Relaxed structures from a DFT study of interstitial H near the interface of pseudomorphic Si0.75Ge0.25 on Si(001)

They can include metastable forms and reference structures, such as a clean host or a free molecule. Learned potentials proposed many of the starting structures, and made any amorphous part.

A periodic cell (Ge30HSi210, charge +1), relaxed in r2SCAN:
241
Lattice="12.174 0 0 0 12.174 0 0 0 32.9198" pbc="T T T"
Si 7.915 0.607 0.688
Si 11.564 1.861 0.693
Si 3.039 3.04 0.711
Si 6.681 4.294 0.69
Ge 10.344 5.482 0.714
Si 1.83 6.692 0.709
Si 5.47 7.933 0.706
Ge 9.122 9.142 0.713
Ge 0.629 10.317 0.691
Si 4.27 11.573 0.715
Ge 0.012 0.032 2.086
Si 3.658 1.223 2.079
Ge 7.309 2.45 2.081
Si 10.967 3.639 2.103
Si 2.406 4.857 2.061
Si 6.105 6.115 2.054
Si 9.75 7.316 2.117
Si 1.229 8.488 2.106
Si 4.856 9.746 2.085
Si 8.473 10.985 2.086
Ge 4.248 5.504 3.435
Si 7.91 6.717 3.433
Si 1.862 0.617 3.464
Si 5.468 1.805 3.458
Si 9.16 3.036 3.473
Si 0.601 4.281 3.456
Si 11.579 7.901 3.471
Si 3.039 9.143 3.462
Si 6.669 10.361 3.457
Ge 10.306 11.575 3.492
Si 6.086 0.01 4.835
Ge 8.528 4.884 4.847
Si 0 6.082 4.849
Si 3.609 7.325 4.836
Si 7.292 8.524 4.784
Si 10.97 9.716 4.822
Si 2.463 10.98 4.82
Si 9.717 1.249 4.887
Ge 1.207 2.441 4.863
Ge 4.866 3.633 4.871
Si 7.885 0.646 6.216
Si 10.377 5.471 6.242
Si 1.818 6.687 6.215
Ge 5.477 7.891 6.197
Ge 9.13 9.089 6.192
Ge 0.616 10.373 6.215
Si 4.258 11.621 6.194
Si 11.531 1.831 6.261
Si 3.027 3.055 6.276
Si 6.703 4.259 6.255
Si 12.166 0.032 7.632
Si 3.651 1.23 7.61
Si 7.299 2.445 7.611
Si 10.951 3.656 7.626
Si 2.423 4.883 7.614
Si 6.075 6.06 7.615
Si 9.713 7.257 7.604
Si 1.202 8.501 7.57
Ge 4.879 9.791 7.59
Ge 8.535 10.981 7.605
Si 1.826 0.632 8.976
Si 5.472 1.858 8.968
Si 9.121 3.036 8.986
Si 0.605 4.273 8.986
Si 4.256 5.452 8.976
Si 7.898 6.657 8.963
Ge 11.543 7.926 8.984
Ge 3.001 9.143 8.981
Si 6.707 10.36 8.991
Si 10.37 11.58 9.014
Si 1.24 2.456 10.341
Si 8.482 4.851 10.34
Si 2.365 10.981 10.35
Ge 6.114 0.033 10.364
Si 9.726 1.219 10.357
Si 4.859 3.649 10.364
Si 0.007 6.086 10.36
Ge 3.655 7.275 10.395
Ge 7.31 8.509 10.366
Si 10.946 9.766 10.4
Ge 11.584 1.802 11.733
Si 3.034 3.056 11.733
Si 6.681 4.262 11.732
Ge 10.311 5.517 11.722
Ge 4.213 11.56 11.727
Si 7.947 0.633 11.778
Si 1.786 6.693 11.757
Si 5.495 7.881 11.784
Si 9.131 9.166 11.768
Si 0.601 10.346 11.756
Si 3.579 1.216 13.098
Si 7.321 2.469 13.109
Si 2.4 4.873 13.097
Si 6.099 6.062 13.14
Si 9.695 7.344 13.13
Si 1.233 8.531 13.114
Si 8.526 10.977 13.144
Si 0 12.138 13.148
Ge 10.943 3.666 13.158
Ge 4.876 9.717 13.173
Si 1.818 0.567 14.504
Ge 5.466 1.767 14.455
Si 9.091 3.068 14.533
Si 0.631 4.266 14.509
Si 4.21 5.531 14.452
Si 7.9 6.72 14.522
Ge 11.55 7.956 14.501
Si 3.017 9.112 14.541
Si 6.729 10.366 14.54
Si 10.35 11.556 14.508
Si 4.556 3.579 15.681
Ge 9.72 1.22 15.902
Ge 1.192 2.41 15.893
Si 8.6 4.925 15.885
Ge 0.045 6.092 15.915
Si 3.659 7.307 15.908
Si 7.323 8.54 15.9
Si 10.949 9.779 15.919
Si 2.428 10.944 15.894
Si 6.078 12.15 15.926
H 5.836 4.037 16.497
Si 7.886 0.596 17.291
Si 11.544 1.828 17.317
Si 3.006 3.036 17.328
Si 10.381 5.493 17.308
Si 1.872 6.719 17.307
Si 5.495 7.934 17.252
Si 9.138 9.143 17.277
Si 0.608 10.365 17.273
Si 4.246 11.552 17.267
Si 7.007 4.383 17.504
Si 3.669 1.204 18.646
Si 9.755 7.327 18.649
Si 1.229 8.546 18.646
Si 4.871 9.741 18.641
Si 0.006 0.003 18.655
Si 7.34 2.401 18.701
Si 10.967 3.662 18.665
Si 2.448 4.892 18.664
Si 6.097 6.168 18.7
Si 8.52 10.956 18.654
Si 1.834 0.618 20.012
Si 5.475 1.837 20.025
Si 9.163 3.049 20.049
Si 0.621 4.273 20.022
Si 4.272 5.484 20.03
Si 7.947 6.734 20.043
Si 11.581 7.927 20.011
Si 3.051 9.144 20.011
Si 6.695 10.353 20.01
Si 10.352 11.569 20.012
Si 6.095 0.005 21.375
Si 9.757 1.212 21.392
Si 1.229 2.443 21.376
Si 4.88 3.662 21.389
Si 8.53 4.884 21.387
Si 0.009 6.102 21.376
Si 3.657 7.32 21.377
Si 7.313 8.549 21.396
Si 10.965 9.749 21.375
Si 2.446 10.968 21.375
Si 7.92 0.614 22.739
Si 11.582 1.834 22.743
Si 3.049 3.054 22.741
Si 6.706 4.271 22.745
Si 10.361 5.49 22.74
Si 1.833 6.708 22.738
Si 5.483 7.923 22.74
Si 9.144 9.147 22.746
Si 0.617 10.36 22.734
Si 4.268 11.577 22.737
Si 0.011 0.008 24.102
Si 3.66 1.228 24.099
Si 7.313 2.441 24.099
Si 10.966 3.661 24.099
Si 2.44 4.881 24.098
Si 6.092 6.098 24.1
Si 9.747 7.314 24.1
Si 1.223 8.535 24.096
Si 4.876 9.751 24.097
Si 8.53 10.969 24.106
Si 1.834 0.62 25.46
Si 5.485 1.835 25.457
Si 9.139 3.051 25.457
Si 0.615 4.272 25.459
Si 4.266 5.487 25.457
Si 7.921 6.704 25.458
Si 11.572 7.924 25.458
Si 3.049 9.143 25.455
Si 6.701 10.356 25.459
Si 10.357 11.579 25.462
Si 6.09 0.008 26.817
Si 9.746 1.229 26.823
Si 1.224 2.447 26.819
Si 4.875 3.66 26.815
Si 8.525 4.875 26.817
Si 0.004 6.098 26.819
Si 3.656 7.315 26.812
Si 7.311 8.529 26.816
Si 10.962 9.749 26.819
Si 2.441 10.968 26.817
Si 7.915 0.617 28.176
Si 11.573 1.84 28.18
Si 3.05 3.054 28.176
Si 6.697 4.266 28.176
Si 10.35 5.484 28.175
Si 1.832 6.708 28.174
Si 5.483 7.919 28.17
Si 9.135 9.141 28.177
Si 0.616 10.358 28.175
Si 4.264 11.575 28.178
Si 0.008 0.01 29.534
Si 3.655 1.229 29.539
Si 7.302 2.44 29.538
Si 10.96 3.663 29.543
Si 2.44 4.882 29.533
Si 6.082 6.092 29.532
Si 9.737 7.309 29.531
Si 1.224 8.533 29.534
Si 4.876 9.743 29.528
Si 8.524 10.967 29.537
Si 1.831 0.618 30.898
Si 5.477 1.835 30.905
Si 9.127 3.048 30.896
Si 0.619 4.274 30.895
Si 4.259 5.488 30.901
Si 7.905 6.704 30.887
Si 11.566 7.916 30.882
Si 3.056 9.134 30.892
Si 6.694 10.357 30.892
Si 10.354 11.581 30.889
Si 8.497 4.874 32.24
Si 0.02 6.105 32.248
Si 7.277 8.523 32.244
Si 10.954 9.743 32.224
Si 2.474 10.968 32.243
Si 6.087 0.004 32.261
Si 9.743 1.226 32.261
Si 1.221 2.445 32.257
Si 4.858 3.661 32.266
Si 3.651 7.312 32.268

A periodic cell (Ge30HSi210, charge +1), relaxed in r2SCAN:
241
Lattice="12.174 0 0 0 12.174 0 0 0 32.9198" pbc="T T T"
Si 7.913 0.603 0.689
Si 11.562 1.857 0.694
Si 3.037 3.036 0.712
Si 6.679 4.29 0.692
Ge 10.343 5.479 0.716
Si 1.828 6.688 0.711
Si 5.469 7.929 0.708
Ge 9.12 9.139 0.715
Ge 0.628 10.313 0.693
Si 4.267 11.569 0.716
Ge 0.012 0.03 2.087
Si 3.658 1.22 2.08
Ge 7.309 2.448 2.082
Si 10.968 3.638 2.105
Si 2.406 4.854 2.062
Si 6.105 6.112 2.056
Si 9.75 7.314 2.119
Si 1.229 8.485 2.108
Si 4.855 9.743 2.087
Si 8.472 10.982 2.087
Ge 4.247 5.503 3.437
Si 7.91 6.716 3.436
Si 1.861 0.616 3.465
Si 5.468 1.804 3.458
Si 9.161 3.036 3.473
Si 0.601 4.28 3.458
Si 11.579 7.901 3.474
Si 3.038 9.141 3.464
Si 6.668 10.36 3.458
Ge 10.305 11.574 3.493
Si 6.087 0.011 4.835
Ge 8.531 4.884 4.849
Si 3.61 7.325 4.838
Si 7.292 8.524 4.785
Si 10.971 9.717 4.824
Si 2.463 10.981 4.821
Si 9.72 1.251 4.887
Ge 1.208 2.441 4.865
Ge 4.868 3.633 4.872
Si 0.002 6.084 4.853
Si 7.887 0.651 6.215
Si 10.38 5.471 6.245
Si 1.82 6.691 6.22
Ge 5.478 7.892 6.199
Ge 9.129 9.09 6.194
Ge 0.616 10.377 6.216
Si 4.259 11.624 6.193
Si 11.533 1.832 6.265
Si 3.029 3.056 6.277
Si 6.705 4.261 6.256
Si 12.171 0.035 7.637
Si 3.653 1.232 7.612
Si 7.303 2.448 7.612
Si 10.955 3.657 7.632
Si 2.425 4.885 7.615
Si 6.079 6.062 7.616
Si 9.714 7.258 7.605
Si 1.204 8.509 7.573
Ge 4.881 9.796 7.588
Ge 8.539 10.988 7.602
Si 1.832 0.637 8.982
Si 5.476 1.861 8.969
Si 9.124 3.037 8.99
Si 0.61 4.273 8.992
Si 4.258 5.456 8.975
Si 7.902 6.656 8.967
Ge 11.542 7.933 8.982
Ge 3.003 9.161 8.984
Si 6.71 10.373 8.984
Si 10.372 11.584 9.016
Si 8.487 4.85 10.348
Ge 6.118 0.039 10.367
Si 9.731 1.221 10.362
Si 1.248 2.459 10.352
Si 4.864 3.654 10.364
Si 0.001 6.09 10.354
Ge 3.654 7.284 10.385
Ge 7.324 8.525 10.352
Si 10.948 9.771 10.401
Si 2.375 10.995 10.367
Ge 11.589 1.803 11.739
Si 3.049 3.061 11.742
Si 6.683 4.252 11.737
Ge 10.318 5.514 11.731
Si 1.778 6.715 11.744
Ge 4.221 11.595 11.749
Si 7.951 0.632 11.78
Si 5.497 7.916 11.754
Si 9.136 9.167 11.772
Si 0.601 10.357 11.758
Si 3.597 1.248 13.144
Si 7.337 2.462 13.124
Si 2.377 4.884 13.079
Si 6.143 6.105 13.097
Si 9.698 7.342 13.135
Si 1.225 8.541 13.116
Si 8.531 10.976 13.149
Ge 10.96 3.663 13.169
Ge 4.879 9.732 13.173
Si 0.004 12.143 13.157
Si 4.16 5.786 14.291
Si 1.819 0.581 14.515
Ge 5.503 1.756 14.498
Si 9.106 3.066 14.539
Si 0.64 4.272 14.531
Si 7.914 6.705 14.534
Ge 11.549 7.955 14.507
Si 3.005 9.152 14.534
Si 6.74 10.34 14.543
Si 10.354 11.556 14.517
H 4.472 4.54 15.221
Ge 9.724 1.216 15.913
Ge 1.225 2.42 15.911
Si 8.525 4.881 15.899
Ge 0.008 6.084 15.927
Si 3.633 7.37 15.93
Si 7.322 8.52 15.907
Si 10.945 9.774 15.925
Si 2.422 10.963 15.909
Si 6.101 12.11 15.939
Si 4.979 3.366 16.159
Si 7.893 0.584 17.311
Si 11.559 1.826 17.32
Si 6.764 4.273 17.341
Si 10.326 5.466 17.301
Si 1.85 6.695 17.309
Si 5.497 7.917 17.27
Si 9.135 9.128 17.284
Si 0.605 10.354 17.281
Si 4.252 11.54 17.28
Si 3.027 3 17.372
Si 3.659 1.165 18.692
Si 7.322 2.41 18.683
Si 10.952 3.651 18.666
Si 2.45 4.874 18.677
Si 6.081 6.099 18.661
Si 9.741 7.304 18.65
Si 1.223 8.528 18.651
Si 4.868 9.725 18.652
Si 8.519 10.939 18.663
Si 0 12.167 18.661
Si 1.817 0.589 20.037
Si 5.484 1.816 20.034
Si 9.143 3.032 20.039
Si 0.609 4.261 20.02
Si 4.271 5.477 20.034
Si 7.917 6.7 20.016
Si 11.57 7.908 20.01
Si 3.045 9.126 20.018
Si 6.692 10.337 20.018
Si 10.348 11.555 20.019
Si 9.745 1.202 21.389
Si 1.219 2.432 21.379
Si 4.874 3.646 21.388
Si 8.52 4.869 21.378
Si 0.003 6.087 21.379
Si 3.652 7.305 21.385
Si 7.302 8.518 21.384
Si 10.959 9.73 21.377
Si 2.437 10.943 21.391
Si 6.093 12.162 21.387
Si 7.917 0.599 22.745
Si 11.57 1.821 22.743
Si 3.043 3.041 22.741
Si 6.7 4.257 22.744
Si 10.349 5.476 22.736
Si 1.826 6.693 22.742
Si 5.479 7.91 22.744
Si 9.132 9.125 22.739
Si 0.607 10.338 22.744
Si 4.263 11.561 22.744
Si 3.652 1.215 24.1
Si 7.307 2.428 24.101
Si 10.957 3.65 24.098
Si 2.434 4.867 24.1
Si 6.087 6.083 24.102
Si 9.74 7.3 24.099
Si 1.216 8.517 24.105
Si 4.872 9.736 24.103
Si 8.526 10.949 24.104
Si 0.003 12.169 24.102
Si 1.827 0.608 25.46
Si 5.479 1.823 25.458
Si 9.132 3.039 25.459
Si 0.608 4.261 25.459
Si 4.26 5.475 25.459
Si 7.915 6.691 25.459
Si 11.563 7.909 25.462
Si 3.044 9.13 25.459
Si 6.697 10.344 25.461
Si 10.35 11.563 25.463
Si 9.74 1.216 26.823
Si 1.217 2.436 26.819
Si 4.87 3.649 26.817
Si 8.52 4.864 26.819
Si 12.172 6.085 26.822
Si 3.652 7.303 26.816
Si 7.307 8.518 26.819
Si 10.958 9.737 26.821
Si 2.436 10.957 26.819
Si 6.086 12.172 26.818
Si 7.91 0.608 28.178
Si 11.567 1.829 28.181
Si 3.045 3.045 28.177
Si 6.692 4.257 28.178
Si 10.344 5.473 28.178
Si 1.827 6.698 28.176
Si 5.479 7.909 28.172
Si 9.131 9.132 28.179
Si 0.611 10.349 28.177
Si 4.26 11.566 28.179
Si 0.005 0.002 29.535
Si 3.652 1.221 29.54
Si 7.299 2.432 29.54
Si 10.956 3.653 29.545
Si 2.437 4.873 29.535
Si 6.079 6.084 29.535
Si 9.734 7.301 29.533
Si 1.221 8.524 29.536
Si 4.873 9.735 29.529
Si 8.521 10.96 29.539
Si 1.827 0.611 30.899
Si 5.473 1.829 30.906
Si 9.124 3.041 30.898
Si 0.615 4.266 30.897
Si 4.256 5.481 30.903
Si 7.902 6.698 30.889
Si 11.563 7.91 30.884
Si 3.053 9.127 30.894
Si 6.691 10.351 30.894
Si 10.351 11.575 30.891
Si 8.495 4.869 32.242
Si 0.018 6.099 32.25
Si 7.275 8.517 32.246
Si 10.953 9.737 32.225
Si 2.472 10.962 32.244
Si 6.085 -0.001 32.262
Si 9.742 1.22 32.263
Si 1.219 2.44 32.258
Si 4.856 3.656 32.267
Si 3.649 7.306 32.27

A periodic cell (Ge30HSi210, charge +1), relaxed in r2SCAN:
241
Lattice="12.174 0 0 0 12.174 0 0 0 32.9198" pbc="T T T"
Si 7.912 0.591 0.689
Si 11.56 1.845 0.694
Si 3.035 3.024 0.712
Si 6.677 4.278 0.692
Ge 10.341 5.466 0.715
Si 1.826 6.675 0.709
Si 5.467 7.917 0.707
Ge 9.118 9.127 0.714
Ge 0.626 10.3 0.691
Si 4.266 11.557 0.716
Ge 0.009 0.016 2.086
Si 3.655 1.206 2.08
Ge 7.306 2.434 2.083
Si 10.963 3.624 2.104
Si 2.403 4.841 2.061
Si 6.101 6.099 2.055
Si 9.745 7.3 2.117
Si 1.225 8.47 2.105
Si 4.853 9.729 2.086
Si 8.469 10.969 2.086
Ge 4.244 5.487 3.437
Si 7.906 6.701 3.435
Si 1.858 0.6 3.465
Si 5.465 1.788 3.459
Si 9.158 3.02 3.474
Si 0.597 4.265 3.457
Si 11.575 7.886 3.472
Si 3.034 9.124 3.461
Si 6.666 10.344 3.458
Ge 10.302 11.56 3.491
Ge 8.526 4.869 4.849
Si 12.17 6.068 4.85
Si 3.604 7.309 4.837
Si 7.289 8.508 4.787
Si 10.965 9.702 4.821
Si 2.457 10.96 4.817
Si 6.083 12.167 4.835
Si 9.716 1.234 4.889
Ge 1.202 2.424 4.863
Ge 4.862 3.616 4.871
Si 7.883 0.63 6.217
Si 10.375 5.455 6.245
Si 1.813 6.673 6.217
Ge 5.473 7.875 6.198
Ge 9.128 9.073 6.195
Ge 0.608 10.36 6.213
Si 4.253 11.598 6.189
Si 11.529 1.815 6.266
Si 3.023 3.037 6.275
Si 6.7 4.241 6.255
Si 12.165 0.016 7.637
Si 3.64 1.204 7.602
Si 7.297 2.429 7.613
Si 10.951 3.641 7.631
Si 2.415 4.866 7.612
Si 6.071 6.042 7.613
Si 9.717 7.241 7.608
Si 1.192 8.49 7.569
Ge 4.878 9.774 7.593
Ge 8.533 10.966 7.607
Si 1.825 0.616 8.983
Si 5.464 1.821 8.953
Si 9.121 3.019 8.99
Si 0.604 4.255 8.995
Si 4.25 5.432 8.97
Si 7.896 6.639 8.958
Ge 11.543 7.908 8.995
Ge 2.987 9.146 8.977
Si 6.706 10.349 8.995
Si 10.367 11.567 9.017
Si 4.827 3.605 10.338
Si 8.481 4.841 10.338
Ge 6.112 0.016 10.374
Si 9.725 1.204 10.364
Si 1.239 2.438 10.35
Si 0.012 6.068 10.373
Ge 3.619 7.26 10.372
Ge 7.323 8.492 10.36
Si 10.949 9.755 10.403
Si 2.371 10.976 10.37
Ge 11.583 1.781 11.741
Si 6.67 4.178 11.684
Ge 10.315 5.482 11.733
Si 5.46 7.919 11.737
Si 7.946 0.624 11.784
Si 3.028 3.032 11.751
Si 1.79 6.665 11.787
Si 9.131 9.168 11.775
Si 0.602 10.336 11.767
Ge 4.217 11.571 11.757
Si 5.782 5.951 12.924
Si 3.603 1.227 13.147
Si 7.308 2.439 13.138
Si 2.394 4.838 13.133
Si 9.77 7.354 13.113
Si 1.253 8.524 13.12
Ge 10.947 3.639 13.174
Ge 4.876 9.714 13.194
Si 8.535 10.974 13.156
Si 0.009 12.128 13.164
H 6.992 6.252 13.909
Si 1.824 0.566 14.522
Ge 5.465 1.813 14.527
Si 9.091 3.063 14.535
Si 0.622 4.237 14.532
Si 4.178 5.442 14.549
Ge 11.593 7.953 14.533
Si 6.738 10.364 14.545
Si 10.357 11.555 14.523
Si 3.021 9.106 14.557
Si 8.217 6.802 14.76
Ge 9.72 1.217 15.919
Ge 1.233 2.407 15.926
Si 4.878 3.662 15.924
Ge 0.034 6.063 15.94
Si 3.659 7.299 15.911
Si 10.956 9.778 15.935
Si 2.434 10.941 15.909
Si 6.085 12.146 15.932
Si 8.567 4.839 15.981
Si 7.319 8.584 15.969
Si 7.883 0.592 17.311
Si 11.563 1.821 17.323
Si 3.079 3.046 17.308
Si 6.694 4.276 17.294
Si 10.373 5.457 17.346
Si 1.874 6.695 17.321
Si 5.483 7.903 17.284
Si 9.161 9.15 17.322
Si 0.616 10.355 17.289
Si 4.254 11.549 17.279
Si 4.869 9.732 18.648
Si 3.667 1.206 18.652
Si 7.301 2.436 18.653
Si 10.972 3.634 18.694
Si 2.454 4.861 18.672
Si 6.094 6.092 18.663
Si 9.75 7.304 18.669
Si 1.228 8.526 18.654
Si 8.523 10.963 18.681
Si 0.005 12.168 18.666
Si 1.836 0.608 20.016
Si 5.483 1.821 20.02
Si 9.127 3.035 20.026
Si 0.627 4.256 20.034
Si 4.273 5.476 20.029
Si 7.92 6.697 20.023
Si 11.581 7.91 20.021
Si 3.049 9.129 20.019
Si 6.692 10.337 20.02
Si 10.356 11.563 20.03
Si 9.741 1.213 21.387
Si 1.229 2.427 21.386
Si 4.877 3.646 21.384
Si 8.524 4.865 21.381
Si 0.009 6.084 21.384
Si 3.657 7.303 21.382
Si 7.306 8.518 21.385
Si 10.962 9.733 21.383
Si 2.443 10.956 21.378
Si 6.092 12.168 21.379
Si 7.916 0.598 22.742
Si 11.571 1.823 22.741
Si 3.051 3.04 22.744
Si 6.701 4.254 22.743
Si 10.353 5.473 22.738
Si 1.832 6.694 22.743
Si 5.481 7.908 22.743
Si 9.135 9.124 22.741
Si 0.615 10.345 22.739
Si 4.266 11.563 22.74
Si 3.657 1.213 24.102
Si 7.309 2.426 24.1
Si 10.96 3.648 24.1
Si 2.438 4.866 24.101
Si 6.089 6.08 24.101
Si 9.742 7.297 24.099
Si 1.221 8.52 24.101
Si 4.873 9.736 24.099
Si 8.526 10.949 24.103
Si 0.003 12.17 24.1
Si 1.828 0.606 25.459
Si 5.482 1.819 25.459
Si 9.134 3.035 25.459
Si 0.612 4.258 25.46
Si 4.263 5.472 25.459
Si 7.917 6.687 25.459
Si 11.567 7.908 25.459
Si 3.047 9.128 25.458
Si 6.698 10.341 25.46
Si 10.351 11.56 25.461
Si 9.741 1.212 26.822
Si 1.219 2.432 26.819
Si 4.871 3.645 26.817
Si 8.521 4.859 26.818
Si 0 6.082 26.82
Si 3.653 7.3 26.814
Si 7.307 8.513 26.817
Si 10.958 9.733 26.819
Si 2.436 10.954 26.817
Si 6.087 12.166 26.819
Si 7.911 0.601 28.177
Si 11.568 1.823 28.18
Si 3.046 3.039 28.177
Si 6.694 4.251 28.178
Si 10.346 5.468 28.176
Si 1.828 6.692 28.175
Si 5.48 7.903 28.172
Si 9.131 9.125 28.178
Si 0.612 10.343 28.175
Si 4.26 11.56 28.179
Si 3.652 1.214 29.54
Si 7.298 2.424 29.54
Si 10.956 3.646 29.544
Si 2.436 4.866 29.534
Si 6.079 6.077 29.534
Si 9.733 7.293 29.532
Si 1.221 8.518 29.535
Si 4.872 9.728 29.529
Si 8.521 10.952 29.538
Si 0.004 12.168 29.535
Si 1.827 0.602 30.898
Si 5.473 1.82 30.906
Si 9.124 3.032 30.897
Si 0.615 4.257 30.895
Si 4.255 5.472 30.902
Si 7.902 6.689 30.888
Si 11.563 7.9 30.882
Si 3.053 9.118 30.893
Si 6.69 10.342 30.893
Si 10.351 11.565 30.89
Si 8.493 4.858 32.241
Si 0.016 6.089 32.248
Si 7.273 8.507 32.245
Si 10.951 9.727 32.224
Si 2.47 10.952 32.243
Si 9.74 1.21 32.262
Si 1.217 2.429 32.258
Si 4.855 3.645 32.267
Si 3.647 7.296 32.269
Si 6.084 12.163 32.261
